Relaxed structures: P4bm Ba2TiSi2O8(100) on R-3 NiTiO3(0001)

1 cell of Ba2TiSi2O8(100) on 2 of NiTiO3(0001), with [001] along [2-1-10]; the film is strained by +1.8% and −2.7% in the plane and +0.1% along its normal. The learned potential PET-MAD placed the film on the substrate, for up to three pairs of terminations. DFT then relaxed up to 6 Å on each side of the interface, with the rest of the substrate held and the rest of the film rigid, and the same atoms of each slab alone.

The interface (10 Ba, 16 Ni, 88 O, 10 Si and 21 Ti atoms), relaxed in r2SCAN+rVV10:
145
Lattice="5.0184 0 0 0 8.6921 0 0 0 53.76" pbc="T T F"
Ni 2.508 1.449 6.93
Ni 5.017 5.795 6.93
O 4.362 1.4 7.284
O 1.625 3.079 7.285
O 4.046 4.214 7.283
O 1.853 5.746 7.284
O 4.134 7.425 7.285
O 1.537 8.56 7.283
Ti 5.017 2.897 8.117
Ti 2.508 7.243 8.117
Ti 0 -0.001 8.621
Ti 2.509 4.346 8.621
O 0.718 1.51 9.49
O 3.458 2.97 9.493
O 0.843 4.214 9.492
O 3.228 5.856 9.49
O 0.949 7.316 9.493
O 3.353 8.56 9.492
Ni 2.509 1.449 10.453
Ni 5.018 5.796 10.453
Ni 5.018 2.898 10.978
Ni 2.509 7.244 10.978
O 1.69 0.142 11.92
O 4.05 1.392 11.92
O 1.788 2.812 11.92
O 4.199 4.488 11.92
O 1.541 5.738 11.92
O 4.297 7.158 11.92
Ti 0 0 12.715
Ti 2.509 4.346 12.715
Ti 2.509 1.449 13.331
Ti 0 5.795 13.331
O 3.477 0.056 14.126
O 0.819 1.306 14.126
O 3.231 2.983 14.126
O 0.968 4.402 14.126
O 3.329 5.652 14.126
O 0.722 7.329 14.126
Ni 0 2.897 15.072
Ni 2.509 7.243 15.072
Ni 0 0 15.526
Ni 2.509 4.346 15.526
O 4.199 1.591 16.473
O 1.541 2.841 16.473
O 4.297 4.26 16.473
O 1.69 5.937 16.473
O 4.05 7.187 16.473
O 1.788 8.606 16.473
Ti 2.509 1.449 17.267
Ti 0 5.795 17.267
Ti 0 2.897 17.884
Ti 2.509 7.243 17.884
O 3.231 0.086 18.678
O 0.968 1.505 18.678
O 3.329 2.755 18.678
O 0.722 4.432 18.678
O 3.477 5.851 18.678
O 0.819 7.101 18.678
Ni 5.008 0.007 19.697
Ni 2.518 4.343 19.672
Ni 2.508 1.444 19.974
Ni 0 5.799 20.11
O 4.073 4.245 21.049
O 4.191 7.408 21.044
O 1.579 0.012 21.139
O 4.206 1.387 21.129
O 1.794 5.687 21.066
O 1.707 2.946 21.153
Ti 4.984 2.929 21.993
Ti 2.534 7.188 21.991
Ni 2.5 1.422 22.469
Ti 2.511 4.383 22.513
Ti 0.002 8.594 22.544
O 3.334 5.879 23.126
O 0.711 1.469 23.313
O 3.463 2.955 23.281
O 0.846 4.212 23.311
O 0.932 7.218 23.262
O 3.356 8.54 23.284
Ni 4.999 5.774 24.251
O 3.699 4.782 25.382
Ba 0.169 2.761 25.573
O 1.109 5.544 25.913
Si 2.662 5.607 26.251
O 3.167 7.152 26.578
Ti 2.636 0.004 27.511
O 3.066 1.956 27.491
O 0.963 8.681 27.674
O 2.816 4.802 27.752
O 0.843 3.203 28.286
Si 2.439 3.279 28.326
Ba 0.115 5.902 28.553
O 3.244 8.032 29.147
O 3.086 3.3 29.82
Ba 0.055 1.48 30.14
O 1.004 7.441 30.529
Si 2.587 7.427 30.536
O 3.252 5.997 30.929
O 1.037 4.189 31.586
Ti 2.733 4.189 31.586
O 3.199 8.534 31.589
O 3.244 2.378 32.246
O 1.011 0.925 32.657
Si 2.601 0.949 32.677
Ba 0.027 7.021 33.068
O 3.273 4.851 33.356
O 3.273 0.504 34.089
Ba 0.026 2.676 34.377
O 1.011 5.271 34.788
Si 2.6 5.294 34.769
O 3.245 6.723 35.2
O 3.198 4.186 35.856
O 1.038 8.535 35.86
Ti 2.734 8.533 35.859
O 3.253 1.65 36.517
O 1.014 3.099 36.926
Si 2.603 3.078 36.946
Ba 0.027 5.697 37.339
O 3.273 7.871 37.627
O 3.273 3.526 38.358
Ba 0.028 1.352 38.647
Si 2.603 7.425 39.039
O 1.014 7.446 39.059
O 3.252 5.997 39.469
O 1.037 4.189 40.126
Ti 2.733 4.189 40.126
O 3.199 8.534 40.128
O 3.244 2.378 40.785
O 1.003 0.919 41.128
Si 2.58 0.948 41.169
Ba 0.05 6.941 41.656
O 3.146 4.999 41.931
O 3.251 0.434 42.573
Ba 0.064 2.594 42.922
Si 2.528 5.169 43.445
O 0.934 5.195 43.456
O 0.948 8.43 43.964
O 3.074 3.805 44.235
O 3.145 6.555 44.16
Ti 2.602 8.48 44.209
O 3.024 1.309 45.232
O 0.857 2.827 45.331
Si 2.44 2.831 45.544
Ba 4.971 4.958 46.083
O 2.93 3.688 46.794

The strained slab of P4bm Ba2TiSi2O8(100) alone (10 Ba, 40 O, 10 Si and 5 Ti atoms), relaxed in r2SCAN+rVV10:
65
Lattice="5.0184 0 0 0 8.6921 0 0 0 35.84" pbc="T T F"
O 2.938 4.691 6.992
Ba 4.945 3.39 7.727
Si 2.428 5.543 8.238
O 0.844 5.536 8.448
O 3.004 7.072 8.537
O 3.067 4.575 9.547
O 3.145 1.828 9.617
Ti 2.609 8.59 9.571
O 0.956 8.643 9.831
O 0.928 3.18 10.318
Si 2.524 3.208 10.335
Ba 0.061 5.762 10.871
O 3.251 7.938 11.203
O 3.146 3.378 11.843
Ba 0.045 1.421 12.132
Si 2.579 7.424 12.609
O 1.001 7.454 12.645
O 3.248 5.994 12.992
O 1.033 4.186 13.649
Ti 2.729 4.185 13.648
O 3.195 8.53 13.651
O 3.24 2.375 14.308
O 1.007 0.922 14.72
Si 2.596 0.945 14.739
Ba 0.022 7.018 15.131
O 3.269 4.847 15.418
O 3.269 0.5 16.152
Ba 0.021 2.672 16.439
Si 2.596 5.291 16.831
O 1.007 5.268 16.85
O 3.241 6.72 17.262
O 3.194 4.183 17.918
O 1.034 8.532 17.922
Ti 2.729 8.53 17.922
O 3.249 1.647 18.579
O 1.009 3.095 18.988
Si 2.599 3.074 19.008
Ba 0.023 5.694 19.401
O 3.269 7.867 19.689
O 3.268 3.522 20.42
Ba 0.024 1.348 20.709
O 1.009 7.442 21.121
Si 2.599 7.422 21.102
O 3.248 5.994 21.531
O 1.033 4.186 22.188
Ti 2.729 4.185 22.188
O 3.195 8.53 22.191
O 3.24 2.375 22.848
O 0.999 0.916 23.19
Si 2.576 0.945 23.232
Ba 0.046 6.938 23.719
O 3.142 4.995 23.994
O 3.246 0.431 24.636
Ba 0.059 2.59 24.985
O 0.929 5.191 25.518
Si 2.523 5.166 25.507
O 0.943 8.427 26.026
O 3.14 6.552 26.222
O 3.07 3.801 26.297
Ti 2.598 8.476 26.271
O 3.019 1.306 27.295
O 0.853 2.824 27.394
Si 2.436 2.827 27.607
Ba 4.966 4.954 28.145
O 2.925 3.684 28.857
